Relaxed crystal structures

HfTi2SiC2 (P63/mmc), relaxed in r2SCAN:
{"group": "P6_3/mmc", "cell": {"a": 3.156, "c": 17.96}, "sites": [["Hf", "2a", 0, 0, 0], ["Ti", "4f", "1/3", "2/3", 0.1389], ["C", "4f", "1/3", "2/3", 0.5783], ["Si", "2b", 0, 0, 0.25]]}

HfMoB2C (P-6m2), relaxed in r2SCAN:
{"group": "P-6m2", "cell": {"a": 3.097, "c": 12.121}, "sites": [["Hf", "2g", 0, 0, 0.1457], ["Mo", "2i", "2/3", "1/3", 0.3664], ["C", "2h", "1/3", "2/3", 0.2643], ["B", "1c", "1/3", "2/3", 0], ["B", "1e", "2/3", "1/3", 0], ["B", "1b", 0, 0, 0.5], ["B", "1d", "1/3", "2/3", 0.5]]}

HfTa2B2C2 (P-6m2), relaxed in r2SCAN:
{"group": "P-6m2", "cell": {"a": 3.141, "c": 17.325}, "sites": [["Hf", "2g", 0, 0, 0.1016], ["C", "2h", "1/3", "2/3", 0.1825], ["Ta", "2i", "2/3", "1/3", 0.2519], ["C", "2g", 0, 0, 0.3291], ["Ta", "2h", "1/3", "2/3", 0.4056], ["B", "1c", "1/3", "2/3", 0], ["B", "1e", "2/3", "1/3", 0], ["B", "1b", 0, 0, 0.5], ["B", "1f", "2/3", "1/3", 0.5]]}

HfTa2B2C2 (P-6m2), relaxed in PBEsol:
{"group": "P-6m2", "cell": {"a": 3.127, "c": 17.221}, "sites": [["Hf", "2g", 0, 0, 0.1014], ["C", "2h", "1/3", "2/3", 0.1817], ["Ta", "2i", "2/3", "1/3", 0.2517], ["C", "2g", 0, 0, 0.329], ["Ta", "2h", "1/3", "2/3", 0.4049], ["B", "1c", "1/3", "2/3", 0], ["B", "1e", "2/3", "1/3", 0], ["B", "1b", 0, 0, 0.5], ["B", "1f", "2/3", "1/3", 0.5]]}

Hf2Ta2B2C3 (P-6m2), relaxed in r2SCAN:
{"group": "P-6m2", "cell": {"a": 3.177, "c": 22.589}, "sites": [["Hf", "2g", 0, 0, 0.0781], ["C", "2h", "1/3", "2/3", 0.1383], ["Ta", "2i", "2/3", "1/3", 0.1918], ["C", "2g", 0, 0, 0.2504], ["Hf", "2h", "1/3", "2/3", 0.3111], ["C", "2i", "2/3", "1/3", 0.3705], ["Ta", "2g", 0, 0, 0.4281], ["B", "1c", "1/3", "2/3", 0], ["B", "1e", "2/3", "1/3", 0], ["B", "1d", "1/3", "2/3", 0.5], ["B", "1f", "2/3", "1/3", 0.5]]}

Hf3Ta2W2B6C4 (P-6m2), relaxed in r2SCAN:
{"group": "P-6m2", "cell": {"a": 3.124, "c": 20.653}, "sites": [["Hf", "1a", 0, 0, 0], ["Hf", "2g", 0, 0, 0.1711], ["B", "2h", "1/3", "2/3", 0.0835], ["B", "2i", "2/3", "1/3", 0.0849], ["C", "2h", "1/3", "2/3", 0.2377], ["W", "2i", "2/3", "1/3", 0.293], ["C", "2g", 0, 0, 0.3563], ["Ta", "2h", "1/3", "2/3", 0.4207], ["B", "1b", 0, 0, 0.5], ["B", "1f", "2/3", "1/3", 0.5]]}

HfTa2B2C2 (P-6m2), relaxed in r2SCAN:
{"group": "P-6m2", "cell": {"a": 3.144, "c": 25.972}, "sites": [["Hf", "1a", 0, 0, 0], ["Hf", "2g", 0, 0, 0.1346], ["B", "2h", "1/3", "2/3", 0.0661], ["B", "2i", "2/3", "1/3", 0.0675], ["C", "2h", "1/3", "2/3", 0.1883], ["Ta", "2i", "2/3", "1/3", 0.2361], ["C", "2g", 0, 0, 0.2869], ["Ta", "2h", "1/3", "2/3", 0.336], ["C", "2i", "2/3", "1/3", 0.3862], ["Ta", "2g", 0, 0, 0.4369], ["B", "1d", "1/3", "2/3", 0.5], ["B", "1f", "2/3", "1/3", 0.5]]}

Hf2Ta6B6C5 (P-6m2), relaxed in r2SCAN:
{"group": "P-6m2", "cell": {"a": 3.131, "c": 23.439}, "sites": [["C", "1c", "1/3", "2/3", 0], ["Hf", "2g", 0, 0, 0.0626], ["B", "2h", "1/3", "2/3", 0.1379], ["B", "2i", "2/3", "1/3", 0.1352], ["Ta", "2g", 0, 0, 0.2097], ["C", "2h", "1/3", "2/3", 0.2645], ["Ta", "2i", "2/3", "1/3", 0.3168], ["C", "2g", 0, 0, 0.3735], ["Ta", "2h", "1/3", "2/3", 0.4306], ["B", "1b", 0, 0, 0.5], ["B", "1f", "2/3", "1/3", 0.5]]}

HfTa2B2C2 (P-6m2), relaxed in r2SCAN:
{"group": "P-6m2", "cell": {"a": 3.144, "c": 34.6}, "sites": [["B", "1a", 0, 0, 0], ["B", "1e", "2/3", "1/3", 0], ["Hf", "2h", "1/3", "2/3", 0.0507], ["C", "2g", 0, 0, 0.0913], ["Ta", "2i", "2/3", "1/3", 0.1271], ["C", "2h", "1/3", "2/3", 0.1642], ["Hf", "2g", 0, 0, 0.205], ["B", "2h", "1/3", "2/3", 0.2557], ["B", "2i", "2/3", "1/3", 0.254], ["Ta", "2g", 0, 0, 0.3039], ["C", "2h", "1/3", "2/3", 0.3412], ["Ta", "2i", "2/3", "1/3", 0.3767], ["C", "2g", 0, 0, 0.4145], ["Ta", "2h", "1/3", "2/3", 0.4531], ["B", "1b", 0, 0, 0.5], ["B", "1f", "2/3", "1/3", 0.5]]}

HfTa2B2C2 (P63/mmc), relaxed in r2SCAN:
{"group": "P6_3/mmc", "cell": {"a": 3.147, "c": 17.24}, "sites": [["Hf", "2a", 0, 0, 0], ["Ta", "4f", "1/3", "2/3", 0.6553], ["B", "2b", 0, 0, 0.25], ["B", "2c", "1/3", "2/3", 0.25], ["C", "4f", "1/3", "2/3", 0.0791]]}

HfTa2B2C2 (R-3m), relaxed in r2SCAN:
{"group": "R-3m", "cell": {"a": 3.154, "c": 25.784}, "sites": [["Hf", "3a", 0, 0, 0], ["Ta", "6c", 0, 0, 0.4372], ["B", "6c", 0, 0, 0.166], ["C", "6c", 0, 0, 0.2806]]}
